Relaxed surfaces of TiCr3Ge2C2 (P3m1)

Miller indices refer to the conventional cell with roughly a = 3.0 Å, c = 12.1 Å. A slab's termination, or an adsorbate's site, needn't be the most stable one. Unless it was free, the lattice is the bulk crystal's, which may come from another functional.

A (10-12) slab (24 C, 36 Cr, 24 Ge and 12 Ti atoms), relaxed in PBEsol with the first 36 atoms held:
96
Lattice="5.8979 0 0 0 13.0637 0 0 0 28.8837" pbc="T T F"
Cr 1.475 0.333 12.121
Cr 4.424 0.333 12.121
Ti 0 11.07 12.056
Ti 2.949 11.07 12.056
Ge 0.001 8.467 12.801
Ge 2.95 8.467 12.801
Cr 1.475 6.409 12.853
Cr 4.423 6.409 12.853
C 0.001 5.147 13.243
C 2.95 5.147 13.243
C 1.473 11.835 13.308
C 4.422 11.835 13.308
Cr 1.476 3.905 13.643
Cr 4.425 3.905 13.643
Ge 2.948 1.786 13.665
Ge 5.897 1.786 13.665
Ti 1.475 10.07 14.41
Ti 4.424 10.07 14.41
Cr -0.001 12.397 14.474
Cr 2.948 12.397 14.474
Cr 0 5.409 15.207
Cr 2.949 5.409 15.207
Ge 1.473 7.467 15.154
Ge 4.422 7.467 15.154
C 1.474 4.147 15.596
C 4.423 4.147 15.596
C 0.001 10.836 15.661
C 2.95 10.836 15.661
Ge 1.476 0.786 16.018
Ge 4.425 0.786 16.018
Cr 2.948 2.905 15.996
Cr 5.897 2.905 15.996
Ti 0 9.07 16.763
Ti 2.949 9.07 16.763
Cr 1.475 11.397 16.827
Cr 4.424 11.397 16.827
Ti 0.002 12.939 7.38
Ti 2.951 12.939 7.38
Ge 0 10.365 7.778
Ge 2.949 10.365 7.778
C 1.476 0.753 8.439
C 4.425 0.753 8.439
Cr 1.475 8.304 8.423
Cr 4.424 8.304 8.423
C 0 7.05 8.541
C 2.949 7.05 8.541
Ge 0 3.738 8.887
Ge 2.949 3.738 8.887
Cr 1.475 5.814 9.065
Cr 4.424 5.814 9.065
Cr 0.001 1.241 9.614
Cr 2.95 1.241 9.614
Ti 1.475 12.027 9.681
Ti 4.424 12.027 9.681
Ge 1.474 9.5 10.437
Ge 4.423 9.5 10.437
Cr 0 7.395 10.547
Cr 2.949 7.395 10.547
C 1.475 6.106 10.908
C 4.424 6.106 10.908
C 0.001 12.823 10.924
C 2.95 12.823 10.924
Ge 1.474 2.788 11.187
Ge 4.423 2.788 11.187
Cr 0 4.872 11.333
Cr 2.949 4.872 11.333
Cr 1.474 4.444 17.51
Cr 4.423 4.444 17.51
Ge 0.001 6.473 17.624
Ge 2.949 6.473 17.624
C 0 3.198 17.917
C 2.949 3.198 17.917
C 1.475 9.822 18.025
C 4.424 9.822 18.025
Cr 1.475 1.917 18.263
Cr 4.424 1.917 18.263
Ge 0 12.846 18.362
Ge 2.949 12.846 18.362
Cr 0.001 10.5 19.128
Cr 2.95 10.5 19.128
Ti 1.475 8.122 19.268
Ti 4.424 8.122 19.268
Cr 0.001 3.495 19.758
Cr 2.949 3.495 19.758
Ge 1.474 5.534 19.986
Ge 4.423 5.534 19.986
C 1.475 2.294 20.264
C 4.424 2.294 20.264
Cr 0.001 1.05 20.355
Cr 2.95 1.05 20.355
C 0 8.936 20.494
C 2.949 8.936 20.494
Ge 1.48 12.184 21.064
Ge 4.429 12.184 21.064
Cr 1.474 9.852 21.231
Cr 4.423 9.852 21.231

A (10-10) slab (16 C, 24 Cr, 16 Ge and 8 Ti atoms), relaxed in PBEsol with the first 32 atoms held:
64
Lattice="5.8979 0 0 0 12.0234 0 0 0 25.7802" pbc="T T F"
Ti 1.475 0.009 10.76
Ti 4.424 0.009 10.76
Ge 1.476 4.117 10.76
Ge 4.425 4.117 10.76
Cr 1.475 8.055 10.76
Cr 4.423 8.055 10.76
C 0.001 1.204 11.612
C 2.95 1.204 11.612
C 0.001 7.045 11.613
C 2.95 7.045 11.613
Cr 1.475 2.176 12.465
Cr 4.424 2.176 12.465
Cr 1.476 6.059 12.468
Cr 4.425 6.059 12.468
Ge 1.473 9.928 12.464
Ge 4.422 9.928 12.464
Ti 0 0.01 13.316
Ti 2.949 0.01 13.316
Ge 2.948 4.118 13.317
Ge 5.897 4.118 13.317
Cr 0 8.056 13.317
Cr 2.949 8.056 13.317
C 1.473 1.205 14.168
C 4.422 1.205 14.168
C 1.474 7.046 14.17
C 4.423 7.046 14.17
Cr -0.001 2.177 15.022
Cr 2.948 2.177 15.022
Cr 2.948 6.06 15.024
Cr 5.897 6.06 15.024
Ge 0.001 9.929 15.02
Ge 2.95 9.929 15.02
Ge 1.474 9.857 7.421
Ge 4.423 9.857 7.421
Ti 0 0.015 8.26
Ti 2.949 0.015 8.26
Cr 0.001 8.047 8.455
Cr 2.95 8.047 8.455
C 1.475 1.262 8.978
C 4.423 1.262 8.978
C 1.475 6.929 9.055
C 4.424 6.929 9.055
Cr 0 2.116 9.943
Cr 2.949 2.116 9.943
Ge 0.001 9.952 9.901
Ge 2.95 9.952 9.901
Cr 0 6.036 10.03
Cr 2.949 6.036 10.03
Ge 1.474 4.141 15.773
Ge 4.423 4.141 15.773
Cr 1.474 8.058 15.767
Cr 4.423 8.058 15.767
Ti 1.474 0.021 15.897
Ti 4.423 0.021 15.897
C 0 7.163 16.728
C 2.949 7.163 16.728
C 0 1.135 16.815
C 2.949 1.135 16.815
Cr 1.474 2.299 17.313
Cr 4.423 2.299 17.313
Cr 1.475 6.03 17.313
Cr 4.424 6.03 17.313
Ge 0 4.178 18.258
Ge 2.949 4.178 18.258

A (0001) slab (8 C, 12 Cr, 8 Ge and 4 Ti atoms), relaxed in PBEsol with the first 12 atoms held:
32
Lattice="5.1136 0 0 0 5.8979 0 0 0 24.6188" pbc="T T F"
Ge 2.558 1.476 11.458
Ge 0.001 2.948 11.458
Ge 2.558 4.425 11.458
Ge 0.001 5.897 11.458
Cr 4.267 1.476 13.4
Cr 1.71 2.948 13.4
Cr 4.267 4.425 13.4
Cr 1.71 5.897 13.4
C 3.413 0.001 14.386
C 0.856 1.474 14.386
C 3.413 2.95 14.386
C 0.856 4.423 14.386
Ti 0 0 7.399
Ti 2.557 1.475 7.399
Ti 0 2.949 7.399
Ti 2.557 4.424 7.399
C 3.409 0 8.542
C 0.853 1.474 8.542
C 3.409 2.949 8.542
C 0.853 4.423 8.542
Cr 1.705 0 9.538
Cr 4.262 1.474 9.538
Cr 1.705 2.949 9.538
Cr 4.262 4.423 9.538
Cr 0.004 0 15.375
Cr 2.561 1.474 15.375
Cr 0.004 2.949 15.375
Cr 2.561 4.423 15.375
Ge 1.708 0 17.464
Ge 4.265 1.474 17.464
Ge 1.708 2.949 17.464
Ge 4.265 4.423 17.464

A (01-11) slab (40 C, 60 Cr, 40 Ge and 20 Ti atoms), relaxed in PBEsol with the first 64 atoms held:
160
Lattice="5.8979 0 0 0 24.5866 0 0 0 28.012" pbc="T T F"
Ge 1.476 5.622 11.894
Ge 4.425 5.622 11.894
Ge 2.948 17.915 11.894
Ge 5.897 17.915 11.894
C 0.001 8.664 12.119
C 2.95 8.664 12.119
C 1.474 20.957 12.119
C 4.423 20.957 12.119
Ge 1.473 11.661 12.351
Ge 4.422 11.661 12.351
Ge 0.001 23.954 12.351
Ge 2.95 23.954 12.351
Ti 1.475 1.604 12.748
Ti 4.424 1.604 12.748
Ti 0 13.897 12.748
Ti 2.949 13.897 12.748
Cr 1.476 7.877 13.16
Cr 4.425 7.877 13.16
Cr 2.948 20.17 13.16
Cr 5.897 20.17 13.16
C 0.001 2.95 13.333
C 2.95 2.95 13.333
C 1.473 15.243 13.333
C 4.422 15.243 13.333
Cr 0 10.007 13.576
Cr 2.949 10.007 13.576
Cr 1.475 22.3 13.576
Cr 4.423 22.3 13.576
Cr 1.475 4.079 13.965
Cr 4.424 4.079 13.965
Cr -0.001 16.372 13.965
Cr 2.948 16.372 13.965
Ge 2.948 6.155 14.394
Ge 5.897 6.155 14.394
Ge 1.476 18.448 14.394
Ge 4.425 18.448 14.394
C 1.474 9.197 14.62
C 4.423 9.197 14.62
C 0.001 21.49 14.62
C 2.95 21.49 14.62
Ge 0.001 12.194 14.852
Ge 2.95 12.194 14.852
Ge 1.473 24.487 14.852
Ge 4.422 24.487 14.852
Ti 0 2.137 15.248
Ti 2.949 2.137 15.248
Ti 1.475 14.43 15.248
Ti 4.424 14.43 15.248
Cr 2.948 8.41 15.661
Cr 5.897 8.41 15.661
Cr 1.476 20.703 15.661
Cr 4.425 20.703 15.661
C 1.473 3.482 15.833
C 4.422 3.482 15.833
C 0.001 15.776 15.833
C 2.95 15.776 15.833
Cr 1.475 10.54 16.076
Cr 4.423 10.54 16.076
Cr 0 22.833 16.076
Cr 2.949 22.833 16.076
Cr -0.001 4.611 16.466
Cr 2.948 4.611 16.466
Cr 1.475 16.905 16.466
Cr 4.424 16.905 16.466
Ge 1.475 10.637 7.413
Ge 4.424 10.637 7.413
Ge 0 22.93 7.413
Ge 2.949 22.93 7.413
Ti 1.474 0.617 7.823
Ti 4.423 0.617 7.823
Ti 0 12.91 7.823
Ti 2.949 12.91 7.823
C 0 1.984 8.294
C 2.949 1.984 8.294
C 1.475 14.277 8.294
C 4.424 14.277 8.294
Cr 0 9.083 8.792
Cr 2.949 9.083 8.792
Cr 1.475 21.376 8.792
Cr 4.424 21.376 8.792
Cr 1.474 3.041 9.047
Cr 4.423 3.041 9.047
Cr 0.001 15.334 9.047
Cr 2.95 15.334 9.047
Ge 0.003 5.128 9.35
Ge 2.952 5.128 9.35
Ge 1.471 17.421 9.35
Ge 4.42 17.421 9.35
C 1.474 8.086 9.58
C 4.422 8.086 9.58
C 0.001 20.38 9.58
C 2.95 20.38 9.58
Ge 0 11.202 9.856
Ge 2.949 11.202 9.856
Ge 1.474 23.495 9.856
Ge 4.423 23.495 9.856
Ti 0 1.103 10.27
Ti 2.949 1.103 10.27
Ti 1.474 13.397 10.27
Ti 4.423 13.397 10.27
Cr 2.947 7.348 10.654
Cr 5.896 7.348 10.654
Cr 1.476 19.641 10.654
Cr 4.425 19.641 10.654
C 1.474 2.456 10.857
C 4.423 2.456 10.857
C 0 14.749 10.857
C 2.949 14.749 10.857
Cr 1.475 9.477 11.078
Cr 4.423 9.477 11.078
Cr 0 21.77 11.078
Cr 2.949 21.77 11.078
Cr 2.948 3.581 11.518
Cr 5.897 3.581 11.518
Cr 1.475 15.874 11.518
Cr 4.424 15.874 11.518
Ge 1.474 6.736 16.858
Ge 4.423 6.736 16.858
Ge 0 19.029 16.858
Ge 2.949 19.029 16.858
C 2.948 9.722 17.106
C 5.897 9.722 17.106
C 1.475 22.016 17.106
C 4.424 22.016 17.106
Ge 0 0.466 17.518
Ge 2.949 0.466 17.518
Ge 1.474 12.759 17.518
Ge 4.423 12.759 17.518
Ti 1.474 2.694 17.783
Ti 4.423 2.694 17.783
Ti 0 14.987 17.783
Ti 2.949 14.987 17.783
Cr 1.473 8.863 18.11
Cr 4.422 8.863 18.11
Cr 0.001 21.156 18.11
Cr 2.95 21.156 18.11
C 0 3.988 18.438
C 2.949 3.988 18.438
C 1.475 16.281 18.438
C 4.423 16.281 18.438
Cr 2.948 10.988 18.488
Cr 5.897 10.988 18.488
Cr 1.476 23.281 18.488
Cr 4.425 23.281 18.488
Cr 1.475 5.208 18.634
Cr 4.423 5.208 18.634
Cr 0 17.502 18.634
Cr 2.949 17.502 18.634
C 1.473 10.284 19.615
C 4.422 10.284 19.615
C 0.001 22.577 19.615
C 2.95 22.577 19.615
Ge 0.001 7.011 19.71
Ge 2.95 7.011 19.71
Ge 1.473 19.304 19.71
Ge 4.422 19.304 19.71
Cr 2.947 9.303 20.288
Cr 5.896 9.303 20.288
Cr 1.476 21.596 20.288
Cr 4.425 21.596 20.288

A (01-12) slab (24 C, 36 Cr, 24 Ge and 12 Ti atoms), relaxed in PBEsol with the first 36 atoms held:
96
Lattice="5.8979 0 0 0 13.0676 0 0 0 28.8144" pbc="T T F"
Cr 2.948 10.247 12.054
Cr 5.897 10.247 12.054
Cr 1.475 12.417 12.055
Cr 4.423 12.417 12.055
Ge 1.473 1.74 12.889
Ge 4.422 1.74 12.889
Ti 0 4.011 12.85
Ti 2.949 4.011 12.85
C 1.473 5.444 13.167
C 4.422 5.444 13.167
C 0.001 11.822 13.235
C 2.95 11.822 13.235
Cr -0.001 6.673 13.571
Cr 2.948 6.673 13.571
Ge 1.476 8.793 13.595
Ge 4.425 8.793 13.595
Cr 0 0.351 14.407
Cr 2.949 0.351 14.407
Cr 1.476 11.249 14.407
Cr 4.425 11.249 14.407
Ge 0.001 2.742 15.242
Ge 2.95 2.742 15.242
Ti 1.475 5.012 15.203
Ti 4.424 5.012 15.203
C 0.001 6.445 15.519
C 2.95 6.445 15.519
C 1.474 12.823 15.587
C 4.423 12.823 15.587
Cr 1.475 7.674 15.924
Cr 4.424 7.674 15.924
Ge 2.948 9.794 15.948
Ge 5.897 9.794 15.948
Cr 1.475 1.352 16.76
Cr 4.423 1.352 16.76
Cr 2.948 12.25 16.759
Cr 5.897 12.25 16.759
Cr 1.478 10.612 7.682
Cr 4.427 10.612 7.682
Ge 1.481 12.962 7.813
Ge 4.43 12.962 7.813
Ti 0.003 2.154 8.196
Ti 2.951 2.154 8.196
C 1.477 3.569 8.405
C 4.426 3.569 8.405
C 0.003 9.768 8.526
C 2.952 9.768 8.526
Ge 1.473 6.836 8.849
Ge 4.422 6.836 8.849
Cr 0.002 4.736 8.954
Cr 2.951 4.736 8.954
Cr 1.477 9.238 9.729
Cr 4.426 9.238 9.729
Cr 0 11.429 9.744
Cr 2.949 11.429 9.744
Ge 0 0.721 10.416
Ge 2.949 0.721 10.416
Ti 1.475 3.029 10.514
Ti 4.424 3.029 10.514
C 0.001 4.472 10.834
C 2.95 4.472 10.834
C 1.474 10.836 10.898
C 4.423 10.836 10.898
Ge 0 7.776 11.202
Ge 2.949 7.776 11.202
Cr 1.476 5.705 11.266
Cr 4.425 5.705 11.266
Ti 0.001 6.015 17.554
Ti 2.95 6.015 17.554
Ge 1.473 3.778 17.68
Ge 4.422 3.778 17.68
C 2.948 0.738 17.915
C 5.897 0.738 17.915
C 1.475 7.421 17.887
C 4.424 7.421 17.887
Cr 0.001 8.669 18.27
Cr 2.95 8.669 18.27
Ge 1.475 10.83 18.274
Ge 4.424 10.83 18.274
Cr 1.474 0.126 19.056
Cr 4.422 0.126 19.056
Cr 2.947 2.322 19.067
Cr 5.896 2.322 19.067
Ti 1.477 6.962 19.932
Ti 4.426 6.962 19.932
Ge 0.002 4.7 20.08
Ge 2.951 4.7 20.08
C 1.472 1.755 20.278
C 4.421 1.755 20.278
C 0.003 8.37 20.322
C 2.952 8.37 20.322
Cr 1.478 9.608 20.286
Cr 4.426 9.608 20.286
Ge 0.008 11.592 20.984
Ge 2.957 11.592 20.984
Cr 2.946 0.888 21.12
Cr 5.895 0.888 21.12

A (0001) slab (8 C, 12 Cr, 8 Ge and 4 Ti atoms), relaxed in PBEsol with the first 12 atoms held:
32
Lattice="5.1136 0 0 0 5.8979 0 0 0 24.7823" pbc="T T F"
C 3.408 0.001 10.278
C 0.851 1.474 10.278
C 3.408 2.95 10.278
C 0.851 4.423 10.278
Cr 5.112 0 11.288
Cr 2.555 1.475 11.288
Cr 5.112 2.949 11.288
Cr 2.555 4.423 11.288
Ge 1.702 0.001 13.161
Ge 4.259 1.473 13.161
Ge 1.702 2.95 13.161
Ge 4.259 4.422 13.161
Ge 5.112 -0.001 7.205
Ge 2.555 1.475 7.205
Ge 5.112 2.948 7.205
Ge 2.555 4.424 7.205
Cr 1.703 -0.001 9.302
Cr 4.26 1.475 9.302
Cr 1.703 2.948 9.302
Cr 4.26 4.424 9.302
Ti 5.112 0 15.269
Ti 2.555 1.475 15.269
Ti 5.112 2.949 15.269
Ti 2.555 4.424 15.269
C 3.407 0 16.495
C 0.851 1.474 16.495
C 3.407 2.949 16.495
C 0.851 4.423 16.495
Cr 1.703 0 17.412
Cr 4.26 1.474 17.412
Cr 1.703 2.949 17.412
Cr 4.26 4.423 17.412

A (01-13) slab (40 C, 60 Cr, 40 Ge and 20 Ti atoms), relaxed in PBEsol with the first 64 atoms held:
160
Lattice="5.8979 0 0 0 28.5289 0 0 0 25.4756" pbc="T T F"
Cr -0.001 8.252 10.686
Cr 2.948 8.252 10.686
Cr 1.475 22.516 10.686
Cr 4.424 22.516 10.686
Ge 1.473 3.274 10.827
Ge 4.422 3.274 10.827
Cr 1.476 12.903 10.756
Cr 4.425 12.903 10.756
Ge 0.001 17.539 10.827
Ge 2.95 17.539 10.827
Cr 2.948 27.167 10.756
Cr 5.897 27.167 10.756
C 0.001 0.386 11.66
C 2.95 0.386 11.66
C 1.474 14.65 11.66
C 4.423 14.65 11.66
Ge 2.948 11.723 12.515
Ge 5.897 11.723 12.515
Ge 1.476 25.987 12.515
Ge 4.425 25.987 12.515
Cr 0 2.154 12.554
Cr 2.949 2.154 12.554
Ti 1.475 6.883 12.569
Ti 4.424 6.883 12.569
C 0.001 8.348 12.645
C 2.95 8.348 12.645
Cr 1.475 16.419 12.554
Cr 4.423 16.419 12.554
Ti 0 21.148 12.569
Ti 2.949 21.148 12.569
C 1.473 22.613 12.645
C 4.422 22.613 12.645
Cr 1.475 9.628 12.841
Cr 4.424 9.628 12.841
Cr -0.001 23.892 12.841
Cr 2.948 23.892 12.841
Cr 1.476 0.014 12.911
Cr 4.425 0.014 12.911
Cr 2.948 14.279 12.911
Cr 5.897 14.279 12.911
Ge 0.001 4.65 12.982
Ge 2.95 4.65 12.982
Ge 1.473 18.914 12.982
Ge 4.422 18.914 12.982
C 1.474 1.762 13.815
C 4.423 1.762 13.815
C 0.001 16.026 13.815
C 2.95 16.026 13.815
Cr 1.475 3.53 14.709
Cr 4.423 3.53 14.709
Ti 0 8.259 14.724
Ti 2.949 8.259 14.724
Ge 1.476 13.098 14.671
Ge 4.425 13.098 14.671
Cr 0 17.795 14.709
Cr 2.949 17.795 14.709
Ti 1.475 22.523 14.724
Ti 4.424 22.523 14.724
Ge 2.948 27.363 14.671
Ge 5.897 27.363 14.671
C 1.473 9.724 14.8
C 4.422 9.724 14.8
C 0.001 23.989 14.8
C 2.95 23.989 14.8
C 4.425 11.964 7.617
C 5.897 26.228 7.617
Ge 0.036 9.002 8.115
Ge 2.915 9.003 8.115
Ge 1.509 23.267 8.115
Ge 4.388 23.266 8.115
Ge 5.897 1.851 8.307
Ti 1.471 4.202 8.337
Ti 4.427 4.204 8.335
C 2.95 5.645 8.264
C 5.896 5.649 8.267
Ge 4.425 16.115 8.307
Ti 2.953 18.467 8.337
Ti 5.895 18.468 8.335
C 1.473 19.91 8.264
C 4.425 19.913 8.267
Ge 2.95 1.92 8.397
Cr 4.424 13.678 8.389
Cr 1.475 13.759 8.384
Ge 1.473 16.184 8.397
Cr 0 27.943 8.389
Cr 2.948 28.024 8.384
Cr 1.475 6.895 8.592
Cr 4.422 6.904 8.586
Cr 0.001 21.168 8.586
Cr 2.948 21.159 8.592
Cr 2.992 11.534 8.704
Cr 5.856 11.534 8.705
Cr 1.432 25.799 8.704
Cr 4.465 25.798 8.705
C 0.002 13.332 9.526
C 2.949 13.334 9.527
C 1.475 27.598 9.527
C 4.422 27.597 9.526
Ge 1.475 10.313 10.319
Ge 4.423 10.319 10.328
Ge 0 24.583 10.328
Ge 2.948 24.578 10.319
Cr 1.474 0.824 10.406
Cr 4.423 0.822 10.404
Ti 2.95 5.518 10.428
Ti 5.897 5.514 10.429
Cr 0 15.086 10.404
Cr 2.949 15.088 10.406
Ti 1.474 19.782 10.428
Ti 4.424 19.778 10.429
C 1.474 6.98 10.497
C 4.424 6.983 10.496
C 0 21.248 10.496
C 2.95 21.244 10.497
Cr 0 1.312 15.046
Cr 2.948 1.314 15.047
Cr 0.003 11.007 15
Cr 2.944 11.009 15.003
Cr 1.475 15.579 15.047
Cr 4.423 15.576 15.046
Cr 1.479 25.273 15.003
Cr 4.421 25.272 15
Ge 1.474 6.061 15.187
Ge 4.423 6.078 15.244
Ge 0 20.343 15.244
Ge 2.95 20.326 15.187
C 0.005 3.045 15.938
C 2.944 3.046 15.94
C 1.48 17.31 15.94
C 4.418 17.309 15.938
Cr 0.068 4.814 16.748
Cr 2.88 4.814 16.746
Cr 1.544 19.079 16.746
Cr 4.356 19.079 16.748
Ti 1.473 9.598 16.905
Ti 4.424 9.608 16.901
Cr 1.476 12.288 16.871
Cr 4.421 12.29 16.871
Ti 0 23.873 16.901
Ti 2.95 23.863 16.905
Cr 0.003 26.554 16.871
Cr 2.947 26.552 16.871
Ge 4.423 0.143 17.129
Cr 1.474 2.648 17.074
Cr 4.424 2.57 17.052
C 0.001 11.064 17.074
C 2.947 11.061 17.079
Ge 0 14.408 17.129
Cr 0 16.834 17.052
Cr 2.95 16.913 17.074
C 1.477 25.325 17.079
C 4.422 25.328 17.074
Ge 1.476 0.18 17.16
Ge 2.948 14.444 17.16
Ge 2.997 7.323 17.443
Ge 5.85 7.323 17.444
Ge 1.426 21.587 17.443
Ge 4.471 21.587 17.444
C 1.475 4.351 17.864
C 2.949 18.616 17.864

A (01-14) slab (24 C, 36 Cr, 24 Ge and 12 Ti atoms), relaxed in PBEsol with the first 38 atoms held:
96
Lattice="5.8979 0 0 0 15.788 0 0 0 25.7527" pbc="T T F"
C 1.474 0.072 10.601
C 4.423 0.072 10.601
Ti 0 6.632 10.614
Ti 2.949 6.632 10.614
Cr 1.475 1.945 11.244
Cr 4.423 1.945 11.244
Ge 1.473 4.476 11.328
Ge 4.422 4.476 11.328
Ge 2.948 13.076 11.848
Ge 5.897 13.076 11.848
Cr 2.948 15.662 11.89
Cr 5.897 15.662 11.89
C 0.001 9.751 12.437
C 2.95 9.751 12.437
C 0.001 1.729 12.548
C 2.95 1.729 12.548
Cr 1.475 11.045 12.457
Cr 4.424 11.045 12.457
Ti 1.475 8.289 12.561
Ti 4.424 8.289 12.561
Cr 0 3.602 13.191
Cr 2.949 3.602 13.191
Ge 0.001 6.133 13.275
Ge 2.95 6.133 13.275
Cr 1.476 1.531 13.838
Cr 4.425 1.531 13.838
Ge 1.476 14.733 13.795
Ge 4.425 14.733 13.795
C 1.473 11.408 14.384
C 4.422 11.408 14.384
Cr -0.001 12.702 14.404
Cr 2.948 12.702 14.404
C 1.474 3.386 14.495
C 4.423 3.386 14.495
Ti 0 9.946 14.508
Ti 2.949 9.946 14.508
Cr 1.475 5.26 15.139
Cr 4.423 5.26 15.139
Ge 1.451 1.285 7.302
Ge 4.4 1.285 7.302
Cr 1.461 14.628 7.515
Cr 4.41 14.628 7.515
Ge 2.946 9.775 7.863
Ge 5.895 9.775 7.863
Cr 0.054 12.366 8.146
Cr 3.003 12.366 8.146
C 0.001 6.478 8.455
C 2.949 6.478 8.455
Cr 1.475 7.753 8.621
Cr 4.424 7.753 8.621
Ti 1.475 5.054 8.712
Ti 4.424 5.054 8.712
C 2.937 14.263 8.677
C 5.886 14.263 8.677
Ge 0.001 2.797 9.098
Ge 2.95 2.797 9.098
Cr 2.946 0.318 9.341
Cr 5.895 0.318 9.341
Ge 1.492 11.361 9.887
Ge 4.441 11.361 9.887
Cr 1.474 14.001 9.995
Cr 4.423 14.001 9.995
C 1.475 8.107 10.496
C 4.424 8.107 10.496
Cr 0.002 9.422 10.531
Cr 2.951 9.422 10.531
Ge 1.474 7.849 15.326
Ge 4.423 7.849 15.326
Ge 0.001 0.629 15.674
Ge 2.95 0.629 15.674
Cr 0 3.13 15.782
Cr 2.949 3.13 15.782
C 0 13.042 16.333
C 2.949 13.042 16.333
Cr 1.474 14.366 16.317
Cr 4.423 14.366 16.317
C 0 4.97 16.438
C 2.949 4.97 16.438
Ti 1.474 11.571 16.482
Ti 4.423 11.571 16.482
Cr 0 6.814 17.168
Cr 2.949 6.814 17.168
Ge 0 9.467 17.384
Ge 2.949 9.467 17.384
Cr 1.474 4.741 17.604
Cr 4.423 4.741 17.604
Cr 0 0.192 17.973
Cr 2.949 0.192 17.973
Ge 1.474 2.324 18.009
Ge 4.423 2.324 18.009
C 1.475 6.532 18.221
C 4.423 6.532 18.221
Ti 0 13.357 18.354
Ti 2.949 13.357 18.354
C 1.474 14.783 18.356
C 4.423 14.783 18.356

A (11-26) slab (40 C, 60 Cr, 40 Ge and 20 Ti atoms), relaxed in PBEsol with the first 64 atoms held:
160
Lattice="5.1136 0 0 -0.0099 29.8549 0 0 0 26.156" pbc="T T F"
Ge 1.702 5.187 10.915
Ge 1.697 20.114 10.915
Ti 2.556 2.617 10.974
Cr 2.555 7.568 10.992
Cr 1.705 10.049 10.995
Ge 2.553 12.489 11.034
Ti 2.551 17.544 10.974
Cr 2.55 22.496 10.992
Cr 1.7 24.977 10.995
Ge 2.548 27.416 11.034
Cr 1.706 -0.002 11.07
Cr 1.701 14.925 11.07
C 3.408 9.256 11.581
C 3.403 24.184 11.581
C 0.852 1.654 11.68
C 0.847 16.582 11.68
Ge 4.259 6.059 12.1
Ge 4.254 20.987 12.1
Ti -0.001 3.491 12.161
Cr -0.002 8.442 12.179
Cr 4.262 10.925 12.185
Ge -0.004 13.361 12.219
Ti -0.006 18.418 12.161
Cr -0.006 23.37 12.179
Cr 4.257 25.852 12.185
Ge -0.009 28.288 12.219
Cr 4.262 0.872 12.258
Cr 4.257 15.799 12.258
C 0.851 10.129 12.768
C 0.846 25.056 12.768
C 3.408 2.53 12.87
C 3.404 17.457 12.87
Ti 2.556 4.365 13.349
Ge 1.702 6.934 13.29
Ti 2.551 19.292 13.349
Ge 1.697 21.862 13.29
Cr 1.706 1.745 13.445
Cr 2.555 9.316 13.367
Cr 1.705 11.797 13.37
Ge 2.553 14.236 13.409
Cr 1.701 16.673 13.445
Cr 2.55 24.243 13.367
Cr 1.7 26.725 13.37
Ge 2.548 29.164 13.409
C 3.408 11.004 13.957
C 3.403 25.931 13.957
C 0.852 3.402 14.056
C 0.847 18.329 14.056
Ti -0.001 5.238 14.536
Ge 4.259 7.807 14.476
Ti -0.006 20.166 14.536
Ge 4.254 22.734 14.476
Ge 0.001 0.181 14.595
Cr 4.262 2.62 14.633
Cr -0.002 10.19 14.554
Cr 4.262 12.672 14.56
Ge -0.004 15.109 14.595
Cr 4.257 17.547 14.633
Cr -0.006 25.117 14.554
Cr 4.257 27.6 14.56
C 0.851 11.877 15.143
C 0.846 26.804 15.143
C 3.408 4.277 15.245
C 3.404 19.205 15.245
Ge 4.298 2.552 7.241
Ge 4.293 17.479 7.241
Ge 5.057 9.919 7.361
Ti 5.067 14.821 7.444
Ge 5.052 24.847 7.361
Ti 5.062 29.748 7.444
Cr 4.407 7.563 7.588
Cr 4.402 22.491 7.588
Cr 0.047 5.002 7.704
Cr 0.042 19.929 7.704
Cr 4.213 12.261 7.871
Cr 4.208 27.189 7.871
C 0.959 6.702 7.953
C 3.343 13.973 7.984
C 0.954 21.629 7.953
C 3.338 28.9 7.984
Ge 1.913 3.378 8.202
Ge 1.909 18.306 8.202
Ge 2.364 10.689 8.357
Ge 2.359 25.617 8.357
Ti 2.613 0.863 8.584
Ti 2.608 15.79 8.584
Cr 2.497 5.905 8.75
Cr 1.655 8.367 8.688
Cr 2.492 20.832 8.75
Cr 1.65 23.295 8.688
Cr 1.773 13.196 8.82
Cr 1.768 28.123 8.82
C 3.385 7.567 9.207
C 3.38 22.494 9.207
C 0.873 14.865 9.276
C 0.868 29.792 9.276
Ge 4.196 4.264 9.731
Ge 4.191 19.191 9.731
Ti 0.047 1.761 9.76
Cr 5.097 6.717 9.847
Cr 4.237 9.245 9.812
Ti 0.042 16.689 9.76
Cr 5.092 21.645 9.847
Cr 4.232 24.173 9.812
Ge 0.074 11.591 9.916
Cr 4.31 14.061 9.906
Ge 0.069 26.519 9.916
Cr 4.305 28.988 9.906
C 0.832 8.412 10.395
C 0.827 23.339 10.395
C 3.433 0.803 10.475
C 3.428 15.731 10.475
Ge 2.626 1.093 15.743
Ti 2.529 6.126 15.681
Cr 2.574 11.059 15.728
Cr 1.718 13.587 15.66
Ge 2.621 16.02 15.743
Ti 2.524 21.054 15.681
Cr 2.569 25.987 15.728
Cr 1.713 28.514 15.66
Cr 1.677 3.452 15.812
Ge 1.68 8.731 15.832
Cr 1.672 18.379 15.812
Ge 1.675 23.658 15.832
C 3.44 12.692 16.33
C 3.435 27.62 16.33
C 0.828 5.13 16.427
C 0.823 20.057 16.427
Cr 4.207 4.305 16.944
Cr 0.074 11.903 16.85
Cr 4.262 14.366 16.949
Cr 4.202 19.232 16.944
Cr 0.069 26.831 16.85
Cr 4.257 29.294 16.949
Ti 5.098 6.93 17.087
Ti 5.093 21.858 17.087
Ge 4.347 9.605 17.157
Ge 4.342 24.533 17.157
Ge 4.987 1.982 17.276
Ge 4.982 16.91 17.276
C 0.794 13.58 17.526
C 0.789 28.507 17.526
C 3.399 5.968 17.64
C 3.394 20.895 17.64
Cr 1.743 0.322 17.773
Cr 1.738 15.249 17.773
Cr 2.428 12.76 17.915
Cr 2.423 27.688 17.915
Cr 1.805 5.15 18.054
Cr 1.8 20.078 18.054
Ti 2.514 7.763 18.18
Ge 1.736 10.387 18.189
Ti 2.509 22.691 18.18
Ge 1.731 25.314 18.189
Ge 2.432 2.737 18.257
Ge 2.427 17.665 18.257
C 3.176 14.39 18.468
C 3.172 29.317 18.468
C 1.066 6.597 18.789
C 1.061 21.524 18.789
